Relaxed structures from a DFT study of a Ga dangling bond (backed by three N) near the interface of SiO2 on the polar faces of Al0.25Ga0.75N

They can include metastable forms and reference structures, such as a clean host or a free molecule. Learned potentials proposed many of the starting structures, and made any amorphous part.

A reaction's end (Al20Ga59H7N75O73Si33, charge +1), relaxed in r2SCAN:
267
Lattice="11.4786 0 0 -0.4415 11.4701 0 0.8757 -0.6175 24.9292" pbc="T T T"
N 2.297 8.835 0.447
N 8.495 7.173 0.489
N 4.626 11.059 0.585
N 9.405 4.153 0.687
N 6.242 4.89 0.749
N 3.295 5.713 0.725
N 0.161 6.442 0.711
N 5.422 7.929 0.687
N 10.756 9.562 0.846
N 7.788 10.32 0.839
N 1.881 0.411 0.866
N 10.375 1.128 0.931
N 7.228 1.9 0.868
N 1.034 3.391 0.852
N 4.135 2.694 0.953
Ga 10.294 7.711 1.233
Ga 4.094 9.297 1.214
Ga 6.795 0.08 1.347
Ga 3.747 0.845 1.306
Ga 11.155 4.696 1.343
Ga 8.033 5.403 1.254
Ga 1.922 7.029 1.27
Ga 7.221 8.512 1.306
Al 1.054 10.063 1.284
Ga 9.015 2.389 1.407
Ga 2.787 3.971 1.429
Al 5.021 6.171 1.377
Al 9.487 10.852 1.438
Al 0.595 1.653 1.459
Ga 5.912 3.166 1.5
N 8.04 5.451 3.246
N 10.279 7.723 3.216
N 4.11 9.227 3.222
N 1.105 9.985 3.204
N 6.78 0.088 3.301
N 3.731 0.855 3.284
N 0.63 1.646 3.324
N 11.174 4.692 3.291
N 5.011 6.22 3.281
N 1.976 7.015 3.261
N 7.165 8.486 3.258
N 9.449 10.795 3.314
N 8.979 2.406 3.353
N 5.914 3.206 3.414
N 2.812 3.999 3.365
Ga 1.955 0.33 3.874
Ga 10.329 1.125 3.929
Ga 4.126 2.654 3.941
Ga 1.035 3.437 3.947
Ga 9.396 4.212 3.925
Al 6.324 4.977 3.918
Al 3.266 5.751 3.907
Ga 0.168 6.484 3.874
Ga 8.52 7.224 3.891
Al 5.429 7.99 3.862
Al 2.387 8.762 3.882
Ga 10.786 9.503 3.863
Ga 7.666 10.275 3.915
Ga 4.578 11.022 3.913
Ga 7.215 1.873 3.965
N 1.945 0.344 5.825
N 6.332 4.977 5.819
N 3.238 5.763 5.815
N 5.423 8.032 5.779
N 2.411 8.743 5.816
N 10.781 9.516 5.818
N 10.325 1.115 5.869
N 7.199 1.842 5.905
N 4.121 2.652 5.886
N 1 3.448 5.883
N 9.448 4.219 5.879
N 0.192 6.457 5.858
N 8.531 7.251 5.852
N 7.63 10.313 5.879
N 4.606 11.013 5.886
Ga 2.789 3.962 6.447
Al 1.933 6.988 6.422
Al 4.15 9.261 6.446
Ga 1.063 10.037 6.45
Ga 9.438 10.785 6.447
Al 6.772 0.092 6.481
Ga 3.707 0.844 6.472
Ga 0.623 1.626 6.467
Ga 8.987 2.401 6.452
Ga 5.904 3.189 6.481
Al 11.19 4.702 6.452
Ga 8.085 5.468 6.511
Ga 5.018 6.253 6.494
Ga 10.31 7.747 6.457
Ga 7.183 8.511 6.492
N 11.194 4.677 8.346
N 1.937 6.967 8.337
N 6.771 0.113 8.384
N 3.68 0.889 8.435
N 0.658 1.582 8.418
N 8.986 2.389 8.379
N 5.874 3.23 8.443
N 2.821 3.923 8.388
N 10.286 7.776 8.42
N 4.191 9.237 8.367
N 1.075 10.101 8.425
N 9.449 10.774 8.395
N 8.041 5.452 8.474
N 5.07 6.255 8.497
N 7.144 8.486 8.469
Al 4.126 2.678 8.934
Ga 0.128 6.47 8.938
Ga 2.394 8.773 8.909
Al 1.966 0.376 9.044
Ga 10.32 1.111 8.972
Ga 7.217 1.914 9.02
Ga 1.047 3.394 9.024
Ga 9.422 4.171 9.004
Ga 3.289 5.685 9.021
Ga 7.666 10.288 8.999
Ga 4.57 11.049 9.021
Al 6.322 4.954 9.12
Ga 8.519 7.246 9.1
Al 5.433 8.014 9.148
Ga 10.79 9.546 9.066
N 4.093 2.732 10.775
N 2.378 8.702 10.85
N 10.313 1.129 10.888
N 9.44 4.116 10.924
N 0.17 6.501 10.889
N 7.704 10.295 10.924
N 1.997 0.397 11.002
N 7.268 1.922 10.982
N 1.007 3.317 10.977
N 3.219 5.726 11.014
N 4.542 11.03 11.017
N 6.314 4.935 11.088
N 8.546 7.243 11.065
N 10.839 9.579 11.094
Al 1.905 6.967 11.156
N 5.36 8.086 11.157
Ga 6.8 0.119 11.518
Ga 3.811 1.006 11.503
Ga 11.213 4.671 11.478
Ga 9.441 10.842 11.521
Al 0.566 1.55 11.566
Al 9.032 2.38 11.553
Ga 5.824 3.082 11.57
Ga 2.764 3.898 11.648
Ga 8.147 5.399 11.626
Ga 1.2 10.061 11.576
Ga 10.339 7.752 11.689
Ga 7.227 8.554 11.699
Al 3.959 9.345 11.656
Ga 4.982 6.221 11.8
O 5.068 1.971 13.029
O 2.676 9.755 13.109
O 11.734 0.991 13.197
H 2.795 3.8 13.169
H 10.542 7.907 13.242
O 6.948 -0.067 13.291
O 9.356 2.214 13.26
O 11.326 5.083 13.257
O 8.617 5.197 13.382
O 7.603 8.932 13.468
O 5.001 6.044 13.632
O 9.094 11.09 13.763
Si 10.314 1.124 13.964
Si 10.009 5.082 14.131
Si 7.52 10.432 14.05
H 10.151 7.363 14.509
Si 5.184 2.254 14.639
O 3.257 7.688 14.611
Si 3.007 9.276 14.676
O 6.362 3.397 14.786
O 4.411 10.017 14.904
Si 4.137 6.359 14.956
O 3.709 2.702 15.136
O 10.012 6.573 15.103
O 2.996 5.229 15.237
O 10.147 4.09 15.361
O 10.619 1.51 15.505
O 5.594 1.002 15.561
O 6.926 10.478 15.569
O 1.144 3.274 15.721
Si 2.697 3.752 15.831
O 1.885 9.544 15.811
O 7.736 5.572 15.859
Si 5.371 10.903 15.858
Si 11.075 2.97 16.075
Si 7.092 4.045 16.082
O 5.038 6.585 16.333
Si 8.833 6.672 16.337
O 8.633 8.275 16.493
O 10.916 9.623 16.62
O 8.133 3.011 16.755
O 5.918 4.278 17.167
Si 0.973 9.39 17.161
O 4.869 10.552 17.344
O 3.019 3.786 17.39
Si 9.476 9.408 17.355
O 10.617 3.051 17.633
O 8.62 10.756 17.626
Si 5.569 5.778 17.672
O 9.461 6.157 17.718
O 1.066 7.927 17.899
Si 9.051 2.956 18.108
O 1.421 10.54 18.226
O 6.934 6.305 18.448
O 4.388 5.647 18.75
Si 3.133 4.608 18.757
O 9.865 8.9 18.84
Si 5.351 -0.462 18.899
O 8.855 1.582 18.901
O 1.819 5.534 18.94
Si 8.423 5.779 18.936
Si 8.457 0.027 18.97
O 6.885 -0.086 19.149
O 4.477 0.894 19.096
O 8.558 4.171 19.078
Si 1.379 7.056 19.267
Si 1.674 -0.373 19.759
O 3.382 3.432 19.818
O 4.428 9.728 19.785
O 2.098 1.172 19.966
O 2.603 7.8 20.004
Si 3.582 1.85 20.08
O 11.167 10.883 20.149
Si 9.949 9.834 20.186
O 8.905 6.517 20.272
O 11.569 6.868 20.251
O 8.636 10.754 20.268
Si 3.256 9.098 20.719
O 2.115 10.243 20.804
Si 10.197 7.119 21.063
O 10.071 8.714 21.318
O 4.351 1.885 21.492
O 5.793 -0.264 22.077
O 3.639 8.651 22.235
Si 5.257 1.152 22.591
O 10.1 6.445 22.556
O 5.353 4.175 23.237
O 1.551 7.31 23.24
O 6.153 8.632 23.153
O 11.484 4.278 23.283
O 2.758 4.698 23.343
O 6.457 1.928 23.364
O 10.205 1.912 23.38
O 8.785 4.102 23.382
O 7.402 6.251 23.395
O 1.555 0.878 23.494
O 4.683 6.602 23.539
Ga 6.025 10.37 23.522
O 8.211 -0.568 23.561
O 8.748 8.325 23.559
Si 2.698 8.376 23.552
O 10.346 10.348 23.608
O 4.137 0.651 23.732
Ga 7.024 3.71 23.729
Ga 1.197 5.568 23.687
Si 8.958 6.738 23.679
O 2.011 9.863 23.667
Si 10.214 3.457 23.797
Si 6.152 7.233 23.838
Ga 11.289 0.59 23.88
Si 4.208 5.069 23.85
Si 2.723 -0.056 24.034
Si 8.874 9.853 23.995
H 8.068 1.255 24.771
H 1.939 2.764 24.756
H 11.577 9.038 24.754
H 5.099 2.121 24.869

A reaction's end (Al20Ga59H7N75O73Si33, charge +1), relaxed in r2SCAN:
267
Lattice="11.4786 0 0 -0.4415 11.4701 0 0.8757 -0.6175 24.9292" pbc="T T T"
N 2.293 8.83 0.446
N 8.489 7.167 0.493
N 4.619 11.054 0.584
N 9.399 4.147 0.687
N 6.237 4.885 0.749
N 3.289 5.708 0.724
N 0.155 6.437 0.708
N 5.416 7.924 0.687
N 10.75 9.555 0.845
N 7.78 10.316 0.843
N 1.875 0.406 0.865
N 10.37 1.124 0.931
N 7.221 1.895 0.868
N 1.029 3.386 0.851
N 4.128 2.689 0.954
Ga 10.288 7.704 1.231
Ga 4.089 9.292 1.212
Ga 6.788 0.075 1.344
Ga 3.74 0.84 1.303
Ga 11.15 4.691 1.339
Ga 8.027 5.397 1.253
Ga 1.916 7.024 1.266
Ga 7.214 8.507 1.304
Al 1.048 10.057 1.279
Ga 9.009 2.383 1.404
Ga 2.781 3.967 1.428
Al 5.015 6.166 1.376
Al 9.481 10.847 1.434
Al 0.59 1.648 1.456
Ga 5.906 3.161 1.498
N 8.033 5.444 3.247
N 10.273 7.715 3.215
N 4.103 9.221 3.221
N 1.099 9.978 3.201
N 6.772 0.082 3.3
N 3.724 0.849 3.283
N 0.624 1.639 3.323
N 11.168 4.685 3.29
N 5.003 6.213 3.28
N 1.969 7.008 3.26
N 7.158 8.479 3.257
N 9.443 10.789 3.31
N 8.972 2.4 3.352
N 5.907 3.2 3.413
N 2.805 3.992 3.366
Ga 1.948 0.323 3.871
Ga 10.322 1.118 3.924
Ga 4.119 2.647 3.939
Ga 1.028 3.43 3.944
Ga 9.389 4.205 3.922
Al 6.317 4.971 3.916
Al 3.259 5.745 3.906
Ga 0.162 6.477 3.871
Ga 8.513 7.218 3.888
Al 5.421 7.984 3.859
Al 2.38 8.755 3.879
Ga 10.78 9.496 3.857
Ga 7.659 10.269 3.909
Ga 4.571 11.016 3.909
Ga 7.207 1.867 3.962
N 1.938 0.336 5.823
N 6.324 4.969 5.818
N 3.23 5.754 5.818
N 5.413 8.024 5.776
N 2.402 8.733 5.815
N 10.773 9.508 5.812
N 10.318 1.107 5.866
N 7.19 1.835 5.904
N 4.114 2.645 5.886
N 0.993 3.44 5.883
N 9.441 4.21 5.878
N 0.185 6.447 5.858
N 8.523 7.243 5.85
N 7.622 10.307 5.873
N 4.597 11.005 5.884
Ga 8.979 2.391 6.447
Ga 2.782 3.953 6.445
Al 11.182 4.693 6.449
Al 1.925 6.98 6.423
Al 4.141 9.253 6.442
Ga 1.054 10.028 6.445
Ga 9.43 10.775 6.441
Al 6.764 0.084 6.475
Ga 3.7 0.836 6.471
Ga 0.615 1.615 6.462
Ga 5.896 3.182 6.48
Ga 8.078 5.46 6.507
Ga 5.011 6.246 6.491
Ga 10.304 7.74 6.452
Ga 7.174 8.505 6.485
N 11.183 4.663 8.348
N 1.926 6.957 8.343
N 6.761 0.105 8.378
N 3.673 0.882 8.437
N 0.649 1.57 8.416
N 8.977 2.377 8.375
N 5.865 3.223 8.445
N 2.813 3.912 8.391
N 10.281 7.767 8.413
N 4.18 9.229 8.363
N 1.064 10.091 8.419
N 9.441 10.761 8.386
N 8.036 5.442 8.472
N 5.063 6.244 8.496
N 7.132 8.48 8.458
Al 4.119 2.67 8.937
Ga 0.114 6.46 8.936
Ga 2.384 8.768 8.906
Al 1.957 0.362 9.037
Ga 10.309 1.095 8.966
Ga 7.206 1.904 9.016
Ga 1.038 3.378 9.012
Ga 9.408 4.155 8.996
Ga 3.284 5.677 9.016
Ga 7.657 10.28 8.992
Ga 4.564 11.039 9.018
Al 6.318 4.947 9.121
Ga 8.512 7.246 9.086
Al 5.423 8.007 9.143
Ga 10.78 9.535 9.069
N 4.085 2.725 10.786
N 2.363 8.691 10.848
N 10.302 1.112 10.879
N 9.434 4.097 10.929
N 0.155 6.467 10.896
N 7.692 10.29 10.915
N 1.988 0.382 10.992
N 7.259 1.914 10.973
N 0.994 3.302 10.981
N 3.212 5.715 11.014
N 8.535 7.252 11.034
N 4.536 11.021 11.017
N 6.32 4.929 11.095
Al 1.892 6.957 11.135
N 5.343 8.078 11.147
N 10.829 9.568 11.087
Ga 11.197 4.656 11.418
Ga 6.795 0.112 11.519
Ga 3.798 0.987 11.487
Ga 9.429 10.824 11.526
Al 0.552 1.523 11.55
Al 9.021 2.353 11.557
Ga 5.828 3.077 11.582
Ga 2.762 3.89 11.632
Ga 8.156 5.421 11.608
Ga 1.183 10.046 11.582
Ga 10.316 7.75 11.737
Ga 7.214 8.547 11.683
Al 3.944 9.335 11.659
Ga 4.981 6.219 11.796
O 5.09 2.002 13.041
O 2.671 9.755 13.106
O 11.733 0.982 13.186
H 2.695 3.822 13.167
O 6.96 -0.053 13.29
O 9.334 2.153 13.255
O 11.458 5.082 13.336
O 8.809 5.332 13.305
H 10.557 7.779 13.253
O 7.548 8.921 13.451
O 4.99 6.018 13.624
O 9.101 11.047 13.744
H 0.682 4.593 13.802
Si 10.311 1.084 13.959
Si 7.511 10.415 14.042
Si 10.041 5.257 14.274
Si 5.236 2.287 14.648
O 3.298 7.714 14.605
Si 3.01 9.296 14.682
O 6.423 3.423 14.772
O 4.394 10.075 14.907
Si 4.154 6.373 14.956
O 3.761 2.75 15.149
O 10.168 3.978 15.211
O 2.985 5.257 15.24
O 10.144 6.556 15.232
O 10.654 1.456 15.501
O 5.633 1.034 15.573
O 1.15 3.31 15.604
O 6.928 10.477 15.562
Si 2.714 3.768 15.827
O 1.891 9.545 15.822
O 7.81 5.582 15.864
Si 5.384 10.928 15.863
Si 11.086 2.938 16.028
Si 7.146 4.076 16.078
O 5.061 6.587 16.321
Si 8.958 6.69 16.331
O 8.646 8.28 16.527
O 10.926 9.668 16.648
O 8.168 3.022 16.753
O 5.94 4.283 17.14
Si 0.973 9.4 17.172
O 2.938 3.784 17.398
Si 9.482 9.414 17.364
O 4.898 10.573 17.352
O 10.652 3.079 17.584
O 8.617 10.761 17.634
Si 5.588 5.776 17.664
O 9.475 6.186 17.772
O 1.068 7.935 17.908
Si 9.09 2.975 18.101
O 1.443 10.541 18.243
O 6.926 6.286 18.479
O 4.377 5.644 18.709
Si 3.119 4.616 18.758
Si 5.377 -0.446 18.909
O 8.915 1.595 18.889
O 9.881 8.92 18.856
Si 8.479 0.049 18.973
O 1.819 5.549 18.977
Si 8.429 5.789 18.952
O 4.483 0.899 19.105
O 8.592 4.175 19.082
O 6.903 -0.037 19.165
Si 1.376 7.076 19.282
Si 1.691 -0.363 19.77
O 3.402 3.441 19.811
O 4.459 9.735 19.789
O 2.099 1.191 19.961
O 2.603 7.829 20.011
Si 3.587 1.858 20.081
Si 9.959 9.847 20.2
O 11.194 10.878 20.185
O 8.893 6.514 20.307
O 11.568 6.892 20.269
O 8.657 10.783 20.278
Si 3.277 9.117 20.722
O 2.158 10.283 20.818
Si 10.189 7.131 21.074
O 10.054 8.724 21.336
O 4.346 1.891 21.5
O 5.789 -0.263 22.076
O 3.648 8.659 22.241
Si 5.252 1.152 22.593
O 10.11 6.453 22.572
O 5.348 4.171 23.237
O 1.557 7.304 23.235
O 6.151 8.627 23.154
O 11.482 4.267 23.284
O 2.752 4.691 23.344
O 6.452 1.926 23.37
O 10.196 1.906 23.383
O 8.782 4.1 23.383
O 7.398 6.244 23.397
O 1.549 0.873 23.494
O 4.679 6.598 23.538
Si 2.699 8.373 23.548
Ga 6.019 10.365 23.518
O 8.205 -0.571 23.564
O 8.735 8.318 23.57
O 10.341 10.34 23.618
O 4.132 0.645 23.733
Ga 7.02 3.708 23.727
Ga 1.19 5.565 23.68
Si 8.955 6.732 23.682
O 2.002 9.855 23.67
Si 10.209 3.452 23.797
Si 4.203 5.064 23.849
Si 6.149 7.227 23.836
Ga 11.282 0.585 23.878
Si 2.717 -0.062 24.031
Si 8.866 9.848 23.998
H 8.06 1.251 24.771
H 1.935 2.759 24.755
H 11.571 9.031 24.753
H 5.094 2.118 24.869

A reaction's end (Al20Ga59H7N75O73Si33, charge +1), relaxed in r2SCAN:
267
Lattice="11.4786 0 0 -0.4415 11.4701 0 0.8757 -0.6175 24.9292" pbc="T T T"
N 2.294 8.821 0.448
N 8.49 7.156 0.491
N 4.617 11.045 0.586
N 9.399 4.139 0.691
N 3.289 5.7 0.726
N 0.156 6.429 0.708
N 5.416 7.912 0.688
N 6.236 4.876 0.753
N 10.749 9.544 0.848
N 7.779 10.305 0.846
N 1.873 0.399 0.868
N 10.368 1.117 0.936
N 7.22 1.888 0.873
N 1.028 3.378 0.855
N 4.126 2.681 0.958
Ga 10.287 7.693 1.23
Ga 4.089 9.281 1.21
Ga 6.787 0.067 1.344
Ga 3.739 0.832 1.303
Ga 11.149 4.683 1.342
Ga 8.026 5.388 1.255
Ga 1.915 7.015 1.268
Ga 7.215 8.495 1.302
Al 1.048 10.048 1.277
Ga 9.008 2.376 1.409
Ga 2.779 3.959 1.431
Al 5.013 6.155 1.379
Al 9.48 10.838 1.433
Al 0.588 1.64 1.459
Ga 5.904 3.153 1.502
N 10.271 7.7 3.216
N 4.102 9.207 3.221
N 1.098 9.966 3.202
N 6.77 0.072 3.3
N 3.721 0.84 3.285
N 0.622 1.63 3.327
N 11.165 4.674 3.294
N 8.031 5.431 3.251
N 5 6.199 3.285
N 1.967 6.994 3.263
N 7.156 8.464 3.256
N 9.441 10.777 3.311
N 8.97 2.39 3.359
N 5.902 3.189 3.419
N 2.8 3.981 3.369
Ga 1.945 0.311 3.869
Ga 10.32 1.106 3.925
Ga 4.113 2.639 3.942
Ga 9.389 4.195 3.929
Al 6.315 4.959 3.921
Al 3.256 5.731 3.913
Ga 0.16 6.464 3.877
Ga 8.512 7.204 3.891
Al 5.42 7.969 3.858
Al 2.379 8.74 3.877
Ga 10.778 9.48 3.852
Ga 7.656 10.254 3.903
Ga 4.568 11.003 3.904
Ga 7.203 1.856 3.962
Ga 1.024 3.42 3.95
N 1.933 0.322 5.824
N 6.322 4.956 5.825
N 3.224 5.735 5.828
N 5.412 8.005 5.776
N 2.402 8.714 5.813
N 10.77 9.486 5.806
N 10.314 1.092 5.869
N 7.183 1.823 5.906
N 4.103 2.637 5.892
N 0.984 3.428 5.891
N 9.441 4.198 5.889
N 0.182 6.429 5.867
N 8.522 7.225 5.854
N 7.616 10.287 5.867
N 4.594 10.989 5.877
Ga 8.974 2.379 6.448
Al 1.921 6.963 6.43
Al 4.141 9.236 6.435
Ga 1.051 10.007 6.431
Ga 9.425 10.753 6.425
Al 6.76 0.066 6.464
Ga 3.7 0.823 6.462
Ga 0.613 1.605 6.465
Ga 5.887 3.171 6.482
Ga 2.767 3.938 6.466
Al 11.18 4.68 6.468
Ga 8.075 5.445 6.519
Ga 5.005 6.229 6.499
Ga 10.301 7.721 6.459
Ga 7.171 8.484 6.484
N 6.758 0.084 8.367
N 3.677 0.866 8.425
N 0.647 1.555 8.423
N 8.971 2.363 8.379
N 5.85 3.21 8.448
N 2.781 3.892 8.42
N 11.182 4.652 8.379
N 1.92 6.94 8.351
N 10.279 7.743 8.421
N 4.185 9.21 8.355
N 1.062 10.064 8.399
N 9.433 10.731 8.368
N 8.034 5.423 8.486
N 5.052 6.224 8.507
N 7.13 8.454 8.459
Ga 10.303 1.063 8.928
Al 4.101 2.656 8.944
Ga 2.388 8.753 8.893
Al 1.965 0.33 9.003
Ga 7.189 1.886 8.992
Ga 9.413 4.146 9.02
Ga 3.271 5.656 9.034
Ga 0.113 6.442 8.962
Ga 7.65 10.255 8.975
Ga 4.561 11.019 9.002
Ga 1.003 3.364 9.072
Al 6.313 4.931 9.133
Ga 8.511 7.224 9.104
Al 5.421 7.987 9.146
Ga 10.781 9.517 9.056
N 10.294 1.064 10.843
N 4.056 2.713 10.792
N 2.41 8.711 10.831
N 2.026 0.309 10.936
N 9.352 4.024 10.928
N 0.201 6.698 10.899
N 7.676 10.266 10.899
N 7.21 1.87 10.958
N 3.2 5.688 11.034
N 4.536 11.006 11.006
N 0.97 3.179 11.05
N 6.31 4.912 11.099
N 8.534 7.234 11.058
N 10.832 9.597 11.07
Al 1.97 7.001 11.174
N 5.347 8.062 11.158
Ga 6.771 0.074 11.497
Ga 3.795 0.97 11.465
Al 0.592 1.369 11.494
Al 8.954 2.266 11.459
H 11.505 5.9 11.502
Ga 9.408 10.801 11.498
Ga 5.8 3.071 11.588
Ga 1.2 10.014 11.588
Ga 2.726 3.866 11.693
Ga 8.148 5.395 11.662
Ga 7.211 8.531 11.696
Al 3.963 9.335 11.662
Ga 4.983 6.195 11.814
Ga 10.28 7.835 11.771
Ga 10.945 3.902 11.947
O 5.095 2.022 13.05
O 11.845 0.818 13.143
O 9.74 2.361 13.073
O 2.667 9.762 13.1
H 2.748 3.802 13.213
O 11.312 5.176 13.167
O 6.973 0.025 13.273
H 10.495 7.89 13.283
O 8.672 5.258 13.385
O 7.591 9.005 13.438
O 5.019 6.04 13.639
O 9.518 -0.274 13.695
Si 10.455 1.116 13.908
Si 7.514 10.495 14.036
Si 10.049 5.315 14.203
O 3.341 7.751 14.593
Si 5.24 2.328 14.653
Si 3.024 9.324 14.683
O 6.434 3.456 14.762
O 4.396 10.134 14.885
Si 4.178 6.402 14.97
O 3.774 2.792 15.154
O 10.205 4.081 15.222
O 10.098 6.631 15.158
O 3.012 5.299 15.258
O 10.7 1.537 15.434
O 5.642 1.078 15.583
O 6.932 10.536 15.551
O 1.191 3.308 15.66
Si 2.728 3.812 15.836
O 1.912 9.563 15.828
O 7.787 5.637 15.886
Si 5.382 10.972 15.863
Si 11.113 3.023 16.011
Si 7.152 4.123 16.067
O 5.078 6.634 16.335
Si 8.96 6.731 16.302
O 8.648 8.323 16.526
O 10.945 9.689 16.645
O 8.177 3.058 16.724
O 5.947 4.316 17.136
Si 0.989 9.415 17.178
O 4.897 10.594 17.345
O 2.99 3.825 17.404
Si 9.499 9.441 17.362
O 10.654 3.09 17.566
O 8.644 10.798 17.625
Si 5.609 5.81 17.67
O 9.497 6.228 17.742
O 1.083 7.949 17.909
Si 9.095 3.005 18.074
O 1.457 10.553 18.252
O 6.946 6.323 18.48
O 4.407 5.678 18.728
Si 3.153 4.645 18.768
Si 5.39 -0.431 18.906
O 8.901 1.631 18.873
Si 8.454 5.824 18.924
O 9.898 8.951 18.855
Si 8.495 0.078 18.963
O 1.844 5.569 18.992
O 4.505 0.918 19.11
O 8.608 4.21 19.053
O 6.92 -0.037 19.152
Si 1.393 7.095 19.285
Si 1.71 -0.342 19.776
O 3.43 3.463 19.82
O 4.474 9.751 19.788
O 2.115 1.213 19.956
O 2.614 7.856 20.013
Si 3.604 1.879 20.081
Si 9.974 9.872 20.202
O 11.216 10.894 20.202
O 8.916 6.537 20.288
O 11.585 6.919 20.274
O 8.679 10.822 20.27
Si 3.293 9.139 20.726
O 2.184 10.313 20.828
Si 10.2 7.151 21.07
O 10.054 8.744 21.336
O 4.351 1.896 21.508
O 5.793 -0.264 22.078
O 3.656 8.67 22.246
Si 5.253 1.149 22.598
O 10.113 6.459 22.564
O 5.351 4.167 23.24
O 1.567 7.295 23.231
O 6.153 8.621 23.159
O 11.48 4.264 23.288
O 2.753 4.68 23.347
O 6.452 1.92 23.381
O 10.194 1.901 23.386
O 8.783 4.099 23.388
O 7.399 6.237 23.395
O 1.547 0.866 23.498
O 4.676 6.592 23.539
Si 2.705 8.368 23.547
Ga 6.019 10.359 23.518
O 8.205 -0.578 23.569
O 8.735 8.311 23.572
O 10.341 10.334 23.628
O 4.132 0.635 23.735
Ga 7.022 3.703 23.73
Ga 1.193 5.558 23.678
Si 8.957 6.724 23.676
O 1.999 9.846 23.677
Si 10.21 3.447 23.8
Si 4.203 5.057 23.85
Si 6.149 7.218 23.836
Ga 11.281 0.579 23.881
Si 2.716 -0.07 24.033
Si 8.866 9.84 24.001
H 8.059 1.246 24.776
H 1.934 2.751 24.758
H 11.57 9.02 24.755
H 5.095 2.112 24.873
